Relaxed structures from a DFT study of interstitial F at the coincidence interface of RuAl(110) with Si-terminated 3C-SiC(111)

They can include metastable forms and reference structures, such as a clean host or a free molecule. Learned potentials proposed many of the starting structures, and made any amorphous part.

A slab (Al78C80FRu78Si80, net moment 21.1 μB), relaxed in r2SCAN with the first 66 atoms held:
317
Lattice="-8.9482 8.4365 0 -5.9655 -12.6547 0 0 0 33.66" pbc="T T F"
Si -3.815 -3.89 14.043
Si -0.074 -0.059 14.044
Si -10.504 2.497 14.022
Si -5.266 -9.76 14.102
Si -7.515 -7.658 14.121
Si -4.512 -6.818 14.068
Si -9.772 -5.571 14.098
Si -6.78 -4.674 14.054
Si -11.979 -3.455 14.092
Si -9.026 -2.583 14.074
Si -6.049 -1.75 14.074
Si -3.044 -0.958 14.117
Si -11.249 -0.465 14.066
Si -8.294 0.38 14.081
Si -5.274 1.254 14.079
Si -2.323 2.077 14.072
Si -7.533 3.328 14.097
Si -4.564 4.195 14.066
Si -9.776 5.386 14.07
Si -6.815 6.277 14.053
C -4.012 -8.504 14.644
C -8.513 -4.281 14.636
C -10.742 -2.168 14.622
C -6.299 4.602 14.642
C -7.003 -9.369 14.675
C -9.242 -7.257 14.709
C -3.278 -5.556 14.661
C -11.516 -5.171 14.701
C -5.529 -3.414 14.696
C -2.553 -2.675 14.686
C -7.768 -1.312 14.749
C -4.812 -0.457 14.726
C -10.011 0.809 14.672
C -7.011 1.589 14.706
C -4.04 2.533 14.726
C -9.258 3.713 14.658
C -8.579 6.693 14.696
C -6.235 -6.356 14.803
C -13.73 -3.068 14.751
C -1.851 0.372 14.762
Ru -6.372 -0.106 16.366
Ru -6.388 -4.475 16.504
Ru -9.369 -4.341 16.546
Ru -3.488 -0.151 16.487
Ru -0.463 -0.214 16.475
Ru -9.481 -8.559 16.567
Ru -6.478 -8.618 16.611
Ru -12.351 -4.352 16.628
Ru -3.326 -4.41 16.563
Ru -9.439 -0.077 16.608
Al -11.008 1.851 16.601
Al -7.975 -6.51 16.725
Al -10.937 -6.439 16.668
Al -4.968 -2.362 16.663
Al -13.923 -2.303 16.742
Al -2.024 -2.256 16.685
Al -10.909 -2.214 16.676
Al -7.884 -2.237 16.699
Ru -12.575 -0.149 16.739
Al -7.847 1.945 16.654
Al -4.851 2.02 16.721
Ru -6.439 4.141 16.685
Al -7.944 6.161 16.658
Al -7.885 -10.7 16.758
Al -4.991 -6.472 16.762
Ru -9.382 3.953 16.754
F -8.314 0.394 4.92
Si -5.339 -9.698 6.506
Si -7.563 -7.614 6.516
Si -4.584 -6.766 6.508
Si -9.771 -5.515 6.518
Si -6.808 -4.664 6.517
Si -3.834 -3.818 6.507
Si -9.023 -2.561 6.513
Si -6.059 -1.709 6.511
Si -3.091 -0.867 6.514
Si -11.299 -0.419 6.504
Si -0.132 -0.043 6.512
Si -8.303 0.399 6.522
Si -5.318 1.243 6.513
Si -2.346 2.087 6.516
Si -10.547 2.512 6.501
Si -7.564 3.351 6.508
Si -4.578 4.192 6.517
Si -9.808 5.455 6.509
Si -6.838 6.281 6.513
Si -12.039 -3.397 6.848
C -7.061 -9.309 7.135
C -4.078 -8.464 7.128
C -9.296 -7.202 7.14
C -6.314 -6.359 7.133
C -3.331 -5.514 7.119
C -11.532 -5.101 7.099
C -8.545 -4.248 7.14
C -5.565 -3.402 7.13
C -13.78 -2.98 7.091
C -2.587 -2.559 7.129
C -10.781 -2.134 7.094
C -7.801 -1.281 7.123
C -4.818 -0.448 7.135
C -1.842 0.394 7.138
C -10.026 0.811 7.113
C -7.065 1.648 7.115
C -4.073 2.503 7.14
C -9.296 3.766 7.123
C -6.312 4.608 7.133
C -8.556 6.716 7.134
Si -7.054 -9.308 9.036
Si -4.073 -8.467 9.031
Si -9.286 -7.206 9.04
Si -6.306 -6.364 9.035
Si -3.326 -5.519 9.018
Si -8.535 -4.255 9.043
Si -5.556 -3.409 9.028
Si -2.583 -2.567 9.028
Si -7.787 -1.298 9.027
Si -4.814 -0.454 9.034
Si -1.84 0.385 9.037
Si -10.036 0.813 9.019
Si -7.05 1.653 9.022
Si -4.067 2.498 9.04
Si -9.293 3.757 9.022
Si -6.313 4.6 9.031
Si -8.556 6.705 9.038
Si -11.528 -5.102 9.064
Si -13.775 -2.983 9.058
Si -10.774 -2.139 9.061
C -6.554 -11.006 9.649
C -11.027 -6.79 9.649
C -5.057 -5.105 9.641
C -13.269 -4.681 9.646
C -2.078 -4.261 9.638
C -7.289 -2.991 9.65
C -12.514 -1.731 9.646
C -9.525 -0.883 9.637
C -11.769 1.223 9.633
C -8.784 2.065 9.64
C -5.803 2.911 9.645
C -8.044 5.014 9.649
C -8.781 -8.896 9.664
C -5.802 -8.059 9.659
C -8.041 -5.947 9.662
C -10.275 -3.839 9.66
C -4.312 -2.146 9.654
C -1.337 -1.307 9.658
C -6.545 -0.036 9.655
C -3.565 0.803 9.664
Si -5.049 -5.112 11.534
Si -2.075 -4.268 11.534
Si -9.524 -0.886 11.545
Si -11.763 1.212 11.535
Si -8.777 2.057 11.54
Si -5.798 2.915 11.546
Si -6.544 -11.003 11.556
Si -8.778 -8.89 11.567
Si -5.79 -8.066 11.566
Si -11.028 -6.793 11.555
Si -8.032 -5.955 11.563
Si -13.264 -4.684 11.552
Si -10.27 -3.843 11.575
Si -7.284 -2.995 11.55
Si -4.31 -2.155 11.552
Si -12.502 -1.735 11.561
Si -1.335 -1.32 11.559
Si -6.543 -0.034 11.558
Si -3.561 0.801 11.564
Si -8.044 5.002 11.55
C -3.81 -3.849 12.146
C -11.251 -0.473 12.144
C -10.515 2.471 12.134
C -5.283 -9.77 12.176
C -7.514 -7.635 12.197
C -4.547 -6.798 12.163
C -9.773 -5.544 12.182
C -6.777 -4.695 12.159
C -12.014 -3.436 12.172
C -9.008 -2.576 12.165
C -6.039 -1.73 12.176
C -3.068 -0.897 12.201
C -0.092 -0.046 12.161
C -8.276 0.367 12.166
C -5.287 1.23 12.178
C -2.311 2.06 12.176
C -7.528 3.307 12.17
C -4.55 4.177 12.153
C -9.775 5.424 12.16
C -6.808 6.278 12.154
Ru -6.447 -10.723 18.744
Al -7.957 -8.584 18.705
Ru -12.399 -6.479 18.741
Ru -3.459 -6.506 18.741
Ru -9.441 -6.445 18.728
Al -13.895 -4.378 18.742
Al -7.914 -4.36 18.678
Al -4.936 -4.38 18.679
Ru -9.409 -2.262 18.696
Ru -6.423 -2.258 18.671
Ru -12.41 -2.236 18.726
Ru -3.475 -2.239 18.698
Al -10.872 -0.157 18.744
Al -4.962 -0.155 18.696
Al -1.944 -0.174 18.728
Al -7.914 -0.147 18.703
Ru -3.437 1.926 18.742
Ru -9.437 1.998 18.669
Ru -6.419 1.952 18.695
Al -4.901 4.068 18.748
Ru -9.423 6.147 18.678
Al -5.022 -8.595 18.825
Ru -6.464 -6.478 18.766
Al -10.94 -4.347 18.76
Al -10.988 4.077 18.791
Al -7.886 4.071 18.831
Ru -9.41 -8.591 20.84
Al -10.912 -6.476 20.849
Ru -9.416 -4.359 20.834
Ru -6.44 -4.363 20.813
Ru -3.485 -4.371 20.842
Al -13.9 -2.261 20.849
Al -10.907 -2.255 20.83
Al -7.924 -2.255 20.816
Al -4.957 -2.256 20.826
Al -1.97 -2.268 20.822
Ru -6.439 -0.15 20.814
Ru -3.46 -0.162 20.834
Ru -0.471 -0.168 20.834
Ru -9.411 -0.141 20.825
Al -10.908 1.96 20.832
Al -7.936 1.962 20.815
Al -4.944 1.951 20.841
Ru -9.432 4.065 20.849
Al -7.931 6.164 20.834
Al -7.93 -10.718 20.86
Ru -6.474 -8.596 20.869
Al -7.95 -6.47 20.853
Al -4.954 -6.488 20.856
Ru -12.411 -4.374 20.852
Ru -12.401 -0.149 20.855
Ru -6.417 4.059 20.859
Al -10.908 -4.368 22.946
Al -7.927 -4.369 22.94
Al -4.962 -4.374 22.948
Ru -9.419 -2.259 22.947
Ru -6.443 -2.26 22.948
Ru -3.461 -2.266 22.948
Al -10.908 -0.151 22.942
Al -7.928 -0.15 22.937
Al -4.952 -0.155 22.939
Al -1.968 -0.158 22.944
Al -10.921 4.063 22.945
Al -7.93 4.065 22.945
Ru -6.439 -10.703 22.965
Al -7.943 -8.592 22.972
Al -4.953 -8.589 22.952
Ru -12.407 -6.48 22.959
Ru -9.425 -6.477 22.964
Ru -6.447 -6.481 22.961
Ru -3.456 -6.48 22.958
Al -13.902 -4.375 22.953
Ru -12.404 -2.262 22.955
Ru -9.421 1.957 22.95
Ru -6.441 1.955 22.951
Ru -3.46 1.952 22.96
Al -4.938 4.066 22.957
Ru -9.427 6.17 22.951
Ru -12.404 -4.371 25.044
Ru -9.421 -4.371 25.044
Ru -6.443 -4.371 25.046
Ru -3.458 -4.372 25.041
Ru -12.405 -0.153 25.044
Ru -9.423 -0.155 25.039
Ru -6.442 -0.155 25.041
Ru -3.461 -0.156 25.043
Ru -0.478 -0.155 25.046
Ru -9.423 4.064 25.043
Ru -6.442 4.065 25.045
Al -7.934 -10.7 25.064
Ru -9.427 -8.591 25.058
Ru -6.44 -8.592 25.054
Al -10.915 -6.48 25.064
Al -7.933 -6.481 25.066
Al -4.952 -6.48 25.059
Al -13.896 -2.264 25.062
Al -10.911 -2.263 25.056
Al -7.931 -2.262 25.054
Al -4.952 -2.264 25.053
Al -1.97 -2.263 25.055
Al -10.912 1.956 25.057
Al -7.931 1.955 25.055
Al -4.952 1.954 25.059
Al -7.934 6.175 25.059
Al -7.932 -8.59 27.139
Al -4.946 -8.59 27.133
Al -13.897 -4.371 27.128
Al -10.914 -4.373 27.128
Al -7.933 -4.374 27.132
Al -4.948 -4.373 27.128
Al -10.912 -0.155 27.126
Al -7.933 -0.156 27.125
Al -4.952 -0.154 27.128
Al -1.969 -0.153 27.129
Ru -9.423 1.956 27.149
Al -10.916 4.066 27.125
Al -7.934 4.065 27.128
Al -4.955 4.063 27.136
Ru -6.44 -10.698 27.158
Ru -12.41 -6.482 27.155
Ru -9.426 -6.482 27.16
Ru -6.439 -6.48 27.159
Ru -3.456 -6.482 27.151
Ru -12.403 -2.263 27.153
Ru -9.422 -2.264 27.152
Ru -6.441 -2.264 27.151
Ru -3.461 -2.262 27.151
Ru -6.444 1.952 27.152
Ru -3.46 1.955 27.158
Ru -9.426 6.175 27.151

A slab (Al78C80FRu78Si80, net moment 23.4 μB), relaxed in r2SCAN with the first 66 atoms held:
317
Lattice="-8.9482 8.4365 0 -5.9655 -12.6547 0 0 0 33.66" pbc="T T F"
Si -3.815 -3.89 14.043
Si -0.074 -0.059 14.044
Si -10.504 2.497 14.022
Si -5.266 -9.76 14.102
Si -7.515 -7.658 14.121
Si -4.512 -6.818 14.068
Si -9.772 -5.571 14.098
Si -6.78 -4.674 14.054
Si -11.979 -3.455 14.092
Si -9.026 -2.583 14.074
Si -6.049 -1.75 14.074
Si -3.044 -0.958 14.117
Si -11.249 -0.465 14.066
Si -8.294 0.38 14.081
Si -5.274 1.254 14.079
Si -2.323 2.077 14.072
Si -7.533 3.328 14.097
Si -4.564 4.195 14.066
Si -9.776 5.386 14.07
Si -6.815 6.277 14.053
C -4.012 -8.504 14.644
C -8.513 -4.281 14.636
C -10.742 -2.168 14.622
C -6.299 4.602 14.642
C -7.003 -9.369 14.675
C -9.242 -7.257 14.709
C -3.278 -5.556 14.661
C -11.516 -5.171 14.701
C -5.529 -3.414 14.696
C -2.553 -2.675 14.686
C -7.768 -1.312 14.749
C -4.812 -0.457 14.726
C -10.011 0.809 14.672
C -7.011 1.589 14.706
C -4.04 2.533 14.726
C -9.258 3.713 14.658
C -8.579 6.693 14.696
C -6.235 -6.356 14.803
C -13.73 -3.068 14.751
C -1.851 0.372 14.762
Ru -6.372 -0.106 16.366
Ru -6.388 -4.475 16.504
Ru -9.369 -4.341 16.546
Ru -3.488 -0.151 16.487
Ru -0.463 -0.214 16.475
Ru -9.481 -8.559 16.567
Ru -6.478 -8.618 16.611
Ru -12.351 -4.352 16.628
Ru -3.326 -4.41 16.563
Ru -9.439 -0.077 16.608
Al -11.008 1.851 16.601
Al -7.975 -6.51 16.725
Al -10.937 -6.439 16.668
Al -4.968 -2.362 16.663
Al -13.923 -2.303 16.742
Al -2.024 -2.256 16.685
Al -10.909 -2.214 16.676
Al -7.884 -2.237 16.699
Ru -12.575 -0.149 16.739
Al -7.847 1.945 16.654
Al -4.851 2.02 16.721
Ru -6.439 4.141 16.685
Al -7.944 6.161 16.658
Al -7.885 -10.7 16.758
Al -4.991 -6.472 16.762
Ru -9.382 3.953 16.754
Si -5.329 -9.726 6.524
Si -7.566 -7.616 6.528
Si -4.584 -6.775 6.522
Si -9.8 -5.506 6.534
Si -6.818 -4.664 6.531
Si -3.835 -3.817 6.519
Si -12.038 -3.397 6.526
Si -9.052 -2.555 6.53
Si -6.068 -1.708 6.525
Si -3.089 -0.864 6.525
Si -11.292 -0.448 6.525
Si -0.109 -0.024 6.528
Si -8.305 0.398 6.523
Si -5.321 1.245 6.528
Si -2.343 2.087 6.531
Si -10.545 2.506 6.516
Si -7.561 3.352 6.523
Si -4.578 4.195 6.532
Si -9.801 5.462 6.523
Si -6.819 6.307 6.531
C -7.06 -9.308 7.137
C -4.078 -8.468 7.129
C -9.297 -7.199 7.142
C -6.315 -6.359 7.137
C -3.331 -5.514 7.119
C -11.534 -5.089 7.138
C -8.55 -4.247 7.143
C -5.566 -3.403 7.131
C -13.772 -2.982 7.131
C -2.586 -2.559 7.131
C -10.786 -2.14 7.134
C -7.801 -1.294 7.134
C -4.82 -0.449 7.138
C -1.84 0.393 7.14
C -10.041 0.813 7.124
C -7.056 1.658 7.13
C -4.073 2.503 7.144
C -9.296 3.766 7.124
C -6.313 4.612 7.133
C -8.553 6.719 7.138
Si -7.053 -9.313 9.039
Si -4.071 -8.476 9.033
Si -9.292 -7.204 9.044
Si -6.309 -6.366 9.039
Si -3.326 -5.521 9.022
Si -11.53 -5.093 9.04
Si -8.544 -4.253 9.045
Si -5.56 -3.409 9.033
Si -13.767 -2.985 9.034
Si -2.582 -2.566 9.032
Si -10.78 -2.145 9.037
Si -7.795 -1.298 9.036
Si -4.815 -0.453 9.039
Si -1.835 0.389 9.041
Si -10.035 0.807 9.027
Si -7.051 1.654 9.032
Si -4.067 2.499 9.046
Si -9.291 3.758 9.027
Si -6.309 4.606 9.035
Si -8.55 6.712 9.04
C -5.058 -5.105 9.643
C -2.078 -4.261 9.641
C -9.527 -0.885 9.647
C -11.771 1.223 9.64
C -8.785 2.065 9.645
C -6.551 -11.006 9.657
C -8.781 -8.895 9.668
C -5.802 -8.059 9.663
C -11.029 -6.785 9.657
C -8.042 -5.947 9.666
C -13.268 -4.679 9.653
C -10.277 -3.837 9.667
C -7.289 -2.992 9.657
C -4.313 -2.146 9.658
C -12.514 -1.733 9.653
C -1.337 -1.307 9.663
C -6.545 -0.037 9.661
C -3.565 0.803 9.668
C -5.802 2.914 9.653
C -8.044 5.015 9.653
Si -5.05 -5.113 11.535
Si -13.262 -4.682 11.546
Si -2.075 -4.268 11.534
Si -9.525 -0.886 11.543
Si -11.764 1.21 11.536
Si -8.776 2.057 11.543
Si -5.797 2.917 11.549
Si -6.544 -11.003 11.552
Si -8.778 -8.89 11.568
Si -5.791 -8.068 11.566
Si -11.029 -6.792 11.552
Si -8.034 -5.955 11.564
Si -10.273 -3.842 11.569
Si -7.286 -2.995 11.552
Si -4.311 -2.155 11.553
Si -12.502 -1.737 11.555
Si -1.334 -1.319 11.559
Si -6.544 -0.033 11.56
Si -3.561 0.801 11.566
Si -8.043 5.004 11.551
C -3.81 -3.85 12.149
C -10.515 2.471 12.138
C -5.283 -9.77 12.182
C -7.514 -7.634 12.201
C -4.548 -6.798 12.168
C -9.774 -5.542 12.188
C -6.777 -4.695 12.164
C -12.015 -3.436 12.179
C -9.008 -2.576 12.171
C -6.039 -1.73 12.18
C -3.069 -0.897 12.205
C -11.252 -0.474 12.15
C -0.093 -0.045 12.166
C -8.276 0.367 12.172
C -5.287 1.23 12.182
C -2.312 2.06 12.181
C -7.527 3.308 12.175
C -4.55 4.178 12.161
C -9.776 5.424 12.164
C -6.809 6.279 12.16
Ru -6.446 -10.722 18.744
Al -7.958 -8.583 18.704
Ru -12.399 -6.476 18.739
Ru -3.46 -6.505 18.74
Ru -9.44 -6.442 18.727
Al -13.892 -4.376 18.745
Al -7.915 -4.359 18.68
Al -4.938 -4.378 18.68
Ru -9.409 -2.263 18.697
Ru -6.423 -2.257 18.671
Ru -12.409 -2.235 18.726
Ru -3.475 -2.237 18.698
Al -10.87 -0.155 18.745
Al -4.963 -0.153 18.695
Al -1.941 -0.172 18.73
Al -7.916 -0.146 18.704
Ru -3.437 1.927 18.741
Ru -9.437 2.001 18.666
Ru -6.419 1.952 18.694
Al -4.9 4.069 18.747
Ru -9.422 6.149 18.677
Al -5.021 -8.594 18.825
Ru -6.464 -6.476 18.767
Al -10.941 -4.345 18.764
Al -10.989 4.079 18.791
Al -7.885 4.073 18.831
Ru -9.411 -8.59 20.838
Al -10.912 -6.473 20.846
Ru -9.417 -4.357 20.843
Ru -6.444 -4.361 20.817
Ru -3.486 -4.369 20.84
Al -13.897 -2.259 20.849
Al -10.907 -2.253 20.831
Al -7.926 -2.253 20.819
Al -4.957 -2.256 20.825
Al -1.968 -2.266 20.822
Ru -6.44 -0.15 20.812
Ru -3.459 -0.163 20.831
Ru -0.467 -0.166 20.839
Ru -9.412 -0.14 20.826
Al -10.908 1.962 20.831
Al -7.937 1.964 20.814
Al -4.944 1.951 20.839
Ru -9.433 4.067 20.848
Al -7.929 6.165 20.833
Al -7.929 -10.716 20.855
Ru -6.474 -8.594 20.867
Al -7.952 -6.469 20.853
Al -4.955 -6.485 20.855
Ru -12.409 -4.372 20.861
Ru -12.401 -0.146 20.854
Ru -6.416 4.06 20.857
Al -4.952 -8.589 22.945
Al -4.964 -4.371 22.947
Ru -6.442 -2.259 22.946
Ru -3.461 -2.265 22.946
Al -7.93 -0.15 22.935
Al -4.948 -0.154 22.936
Al -1.967 -0.158 22.942
Al -10.91 -0.149 22.942
Ru -6.441 1.955 22.948
Al -10.923 4.066 22.943
Al -7.928 4.066 22.942
Ru -6.439 -10.704 22.959
Al -7.944 -8.59 22.964
Ru -12.404 -6.475 22.957
Ru -9.429 -6.47 22.961
Ru -6.449 -6.477 22.959
Ru -3.457 -6.476 22.959
Al -13.89 -4.372 22.971
Al -10.909 -4.366 22.972
Al -7.939 -4.365 22.959
Ru -12.4 -2.262 22.956
Ru -9.423 -2.258 22.952
Ru -9.422 1.961 22.952
Ru -3.459 1.952 22.954
Al -4.937 4.066 22.953
Ru -9.423 6.172 22.951
Ru -6.439 -8.587 25.042
Ru -6.447 -4.365 25.047
Ru -3.463 -4.366 25.041
Al -13.899 -2.267 25.043
Al -7.931 -2.259 25.046
Ru -6.436 -0.151 25.032
Ru -3.453 -0.155 25.042
Ru -0.474 -0.159 25.047
Ru -12.414 -0.141 25.04
Ru -9.423 -0.144 25.034
Ru -9.427 4.067 25.039
Ru -6.441 4.062 25.042
Al -7.927 -10.701 25.053
Ru -9.419 -8.591 25.052
Al -10.915 -6.491 25.058
Al -7.945 -6.478 25.055
Al -4.96 -6.47 25.058
Ru -12.39 -4.378 25.102
Ru -9.439 -4.374 25.102
Al -4.95 -2.26 25.055
Al -1.969 -2.263 25.052
Al -10.916 -2.246 25.061
Al -4.944 1.95 25.055
Al -10.918 1.962 25.063
Al -7.93 1.958 25.057
Al -7.92 6.169 25.057
Ru -6.428 -10.694 27.149
Al -7.93 -8.602 27.127
Al -4.987 -8.534 27.131
Al -13.904 -4.372 27.128
Al -4.962 -4.361 27.137
Al -7.936 -4.337 27.132
Ru -12.462 -2.184 27.142
Ru -9.389 -2.179 27.147
Ru -6.443 -2.246 27.148
Al -4.941 -0.159 27.128
Al -1.947 -0.17 27.137
Al -10.926 -0.121 27.133
Al -7.91 -0.115 27.12
Al -7.927 4.046 27.119
Al -4.935 3.986 27.108
Al -10.918 4.062 27.123
Ru -9.41 6.162 27.141
Ru -12.386 -6.563 27.164
Ru -9.435 -6.549 27.169
Ru -6.479 -6.457 27.15
Ru -3.477 -6.464 27.154
Al -10.919 -4.172 27.205
Ru -3.449 -2.267 27.152
Ru -6.433 1.943 27.152
Ru -3.432 1.926 27.153
Ru -9.426 1.962 27.15
F -10.926 -5.27 28.591
